Relaxed structures: Fm-3m LiCl(100) on Fm-3m ZrO2(111)

5 cells of LiCl(100) on 6 of ZrO2(111), with [011] along [10-1]; the film is strained by +3.9% and +0.0% in the plane and −1.1% along its normal. The learned potential PET-MAD placed the film on the substrate, for up to three pairs of terminations. DFT then relaxed up to 6 Å on each side of the interface, with the rest of the substrate held and the rest of the film rigid, and the same atoms of each slab alone.

The interface (40 Cl, 40 Li, 84 O and 42 Zr atoms), relaxed in r2SCAN+rVV10:
206
Lattice="3.5926 0 0 0 18.6677 0 0 0 53.76" pbc="T T F"
O 0.003 2.074 7.24
O 1.799 5.186 7.24
O 0.003 8.297 7.24
O 1.799 11.408 7.24
O 0.003 14.52 7.24
O 1.799 17.631 7.24
Zr 1.795 3.103 8.034
Zr 3.591 6.214 8.034
Zr 1.795 9.326 8.034
Zr 3.591 12.437 8.034
Zr 1.795 15.548 8.034
Zr 3.591 18.66 8.034
O 1.798 1.035 8.774
O 0.002 4.146 8.774
O 1.798 7.258 8.774
O 0.002 10.369 8.774
O 1.798 13.48 8.774
O 0.002 16.591 8.774
O 1.797 3.109 10.182
O 0.001 6.221 10.182
O 1.797 9.332 10.182
O 0.001 12.443 10.182
O 1.797 15.554 10.182
O 0.001 18.666 10.182
Zr 1.792 1.035 10.927
Zr 3.588 4.146 10.927
Zr 1.792 7.257 10.927
Zr 3.588 10.369 10.927
Zr 1.792 13.48 10.927
Zr 3.588 16.591 10.927
O 0.001 2.072 11.656
O 1.797 5.184 11.656
O 0.001 8.295 11.656
O 1.797 11.406 11.656
O 0.001 14.518 11.656
O 1.797 17.629 11.656
O 1.796 1.037 13.126
O 0 4.148 13.126
O 1.796 7.26 13.126
O 0 10.371 13.126
O 1.796 13.482 13.126
O 0 16.593 13.126
Zr 0 2.074 13.86
Zr 1.796 5.186 13.86
Zr 0 8.297 13.86
Zr 1.796 11.408 13.86
Zr 0 14.519 13.86
Zr 1.796 17.631 13.86
O 0 0 14.593
O 1.796 3.111 14.593
O 0 6.223 14.593
O 1.796 9.334 14.593
O 0 12.445 14.593
O 1.796 15.556 14.593
O 0 2.074 16.059
O 1.796 5.186 16.059
O 0 8.297 16.059
O 1.796 11.408 16.059
O 0 14.519 16.059
O 1.796 17.631 16.059
Zr 0 0 16.793
Zr 1.796 3.111 16.793
Zr 0 6.223 16.793
Zr 1.796 9.334 16.793
Zr 0 12.445 16.793
Zr 1.796 15.556 16.793
O 1.796 1.037 17.526
O 0 4.148 17.526
O 1.796 7.26 17.526
O 0 10.371 17.526
O 1.796 13.482 17.526
O 0 16.593 17.526
O 0 0 18.993
O 1.796 3.111 18.993
O 0 6.223 18.993
O 1.796 9.334 18.993
O 0 12.445 18.993
O 1.796 15.556 18.993
Zr 1.796 1.037 19.726
Zr 0 4.148 19.726
Zr 1.796 7.26 19.726
Zr 0 10.371 19.726
Zr 1.796 13.482 19.726
Zr 0 16.593 19.726
O 0 2.074 20.459
O 1.796 5.186 20.459
O 0 8.297 20.459
O 1.796 11.408 20.459
O 0 14.519 20.459
O 1.796 17.631 20.459
O 0.008 4.077 21.884
O 0.004 10.322 21.878
O 3.588 16.516 21.899
O 1.79 1.098 21.983
O 1.798 7.362 21.958
O 1.795 13.576 22.018
Zr 1.8 5.169 22.639
Zr 0.002 8.334 22.619
Zr 0 2.087 22.682
Zr 1.796 11.43 22.689
Zr 3.59 14.567 22.681
Zr 1.772 17.674 22.695
O 0.002 6.147 23.258
O 3.592 12.309 23.387
O 3.566 18.549 23.356
O 1.815 3.214 23.471
O 1.806 9.472 23.49
O 1.794 15.716 23.551
O 0.018 8.181 24.714
O 0.05 1.939 24.767
O 1.798 5.42 24.792
O 0.005 14.359 24.779
O 1.794 11.604 25.007
O 1.754 17.954 25.039
Zr 3.585 6.248 25.427
Zr 1.806 3.192 25.613
Zr 1.802 9.293 25.57
Zr 3.584 12.464 25.64
Zr 1.765 15.558 25.627
Zr 3.505 0.105 25.696
O 0.006 4.161 26.037
O 3.592 10.205 26.219
O 3.554 16.511 26.2
O 1.835 7.355 26.468
O 1.904 1.43 26.607
O 1.816 13.703 26.579
Li 1.875 6.857 28.357
Li 1.904 1.782 28.524
Cl 1.751 4.31 28.456
Li 1.879 13.649 28.539
Cl 0.106 0.02 28.56
Cl 0.083 11.873 28.683
Cl 0.104 8.304 28.998
Cl 0.147 15.351 29.039
Li 1.914 10.095 29.156
Li 1.94 17 29.166
Li 0.477 4.335 30.765
Cl 1.914 2.205 31.145
Cl 2.01 6.162 31.354
Li 0.198 7.903 31.442
Li 0.132 0.516 31.498
Cl 1.917 9.989 31.471
Li 0.129 11.812 31.508
Cl 1.933 13.558 31.456
Li 0.139 15.315 31.473
Cl 1.938 17.32 31.469
Cl 0.15 0.524 33.933
Li 1.946 2.39 33.933
Cl 0.15 4.257 33.933
Li 1.946 6.124 33.933
Cl 0.15 7.991 33.933
Li 1.946 9.857 33.933
Cl 0.15 11.724 33.933
Li 1.946 13.591 33.933
Cl 0.15 15.458 33.933
Li 1.946 17.325 33.933
Li 0.15 0.524 36.447
Cl 1.946 2.39 36.447
Li 0.15 4.257 36.447
Cl 1.946 6.124 36.447
Li 0.15 7.991 36.447
Cl 1.946 9.857 36.447
Li 0.15 11.724 36.447
Cl 1.946 13.591 36.447
Li 0.15 15.458 36.447
Cl 1.946 17.325 36.447
Cl 0.15 0.524 38.96
Li 1.946 2.39 38.96
Cl 0.15 4.257 38.96
Li 1.946 6.124 38.96
Cl 0.15 7.991 38.96
Li 1.946 9.857 38.96
Cl 0.15 11.724 38.96
Li 1.946 13.591 38.96
Cl 0.15 15.458 38.96
Li 1.946 17.325 38.96
Li 0.15 0.524 41.474
Cl 1.946 2.39 41.474
Li 0.15 4.257 41.474
Cl 1.946 6.124 41.474
Li 0.15 7.991 41.474
Cl 1.946 9.857 41.474
Li 0.15 11.724 41.474
Cl 1.946 13.591 41.474
Li 0.15 15.458 41.474
Cl 1.946 17.325 41.474
Cl 0.149 0.52 43.959
Li 1.957 2.398 44.024
Cl 0.149 4.254 43.959
Li 1.957 6.131 44.024
Cl 0.149 7.987 43.959
Li 1.957 9.865 44.024
Cl 0.149 11.721 43.959
Li 1.957 13.598 44.024
Cl 0.149 15.454 43.959
Li 1.957 17.332 44.024
Li 0.153 0.528 46.363
Li 0.153 4.261 46.363
Li 0.153 7.995 46.363
Li 0.153 11.728 46.363
Li 0.153 15.462 46.363
Cl 1.949 2.387 46.536
Cl 1.949 6.121 46.536
Cl 1.949 9.854 46.536
Cl 1.949 13.588 46.536
Cl 1.949 17.322 46.536

The strained slab of Fm-3m LiCl(100) alone (40 Cl and 40 Li atoms), relaxed in r2SCAN+rVV10:
80
Lattice="3.5926 0 0 0 18.6677 0 0 0 30.72" pbc="T T F"
Cl 0.151 0.519 6.525
Cl 0.131 4.247 6.532
Cl 0.149 7.988 6.532
Cl 0.149 11.721 6.527
Cl 0.148 15.458 6.532
Li 1.929 2.398 6.706
Li 1.923 6.14 6.714
Li 1.949 9.863 6.712
Li 1.938 13.598 6.709
Li 1.951 17.318 6.714
Li 0.141 0.53 9.027
Li 0.138 4.256 9.033
Li 0.144 7.989 9.042
Li 0.145 11.725 9.031
Li 0.144 15.462 9.04
Cl 1.941 2.39 9.103
Cl 1.942 6.127 9.106
Cl 1.943 9.857 9.108
Cl 1.943 13.589 9.105
Cl 1.947 17.32 9.109
Cl 0.147 0.525 11.592
Li 1.944 2.391 11.592
Cl 0.147 4.258 11.592
Li 1.944 6.125 11.592
Cl 0.147 7.992 11.592
Li 1.944 9.858 11.592
Cl 0.147 11.725 11.592
Li 1.944 13.592 11.592
Cl 0.147 15.459 11.592
Li 1.944 17.326 11.592
Li 0.147 0.525 14.105
Cl 1.944 2.391 14.105
Li 0.147 4.258 14.105
Cl 1.944 6.125 14.105
Li 0.147 7.992 14.105
Cl 1.944 9.858 14.105
Li 0.147 11.725 14.105
Cl 1.944 13.592 14.105
Li 0.147 15.459 14.105
Cl 1.944 17.326 14.105
Cl 0.147 0.525 16.619
Li 1.944 2.391 16.619
Cl 0.147 4.258 16.619
Li 1.944 6.125 16.619
Cl 0.147 7.992 16.619
Li 1.944 9.858 16.619
Cl 0.147 11.725 16.619
Li 1.944 13.592 16.619
Cl 0.147 15.459 16.619
Li 1.944 17.326 16.619
Li 0.147 0.525 19.133
Cl 1.944 2.391 19.133
Li 0.147 4.258 19.133
Cl 1.944 6.125 19.133
Li 0.147 7.992 19.133
Cl 1.944 9.858 19.133
Li 0.147 11.725 19.133
Cl 1.944 13.592 19.133
Li 0.147 15.459 19.133
Cl 1.944 17.326 19.133
Cl 0.147 0.521 21.618
Cl 0.147 4.255 21.618
Cl 0.147 7.988 21.618
Cl 0.147 11.722 21.618
Cl 0.147 15.455 21.618
Li 1.954 2.399 21.682
Li 1.954 6.132 21.682
Li 1.954 9.866 21.682
Li 1.954 13.599 21.682
Li 1.954 17.333 21.682
Li 0.15 0.529 24.021
Li 0.15 4.262 24.021
Li 0.15 7.996 24.021
Li 0.15 11.729 24.021
Li 0.15 15.463 24.021
Cl 1.946 2.388 24.195
Cl 1.946 6.122 24.195
Cl 1.946 9.855 24.195
Cl 1.946 13.589 24.195
Cl 1.946 17.323 24.195
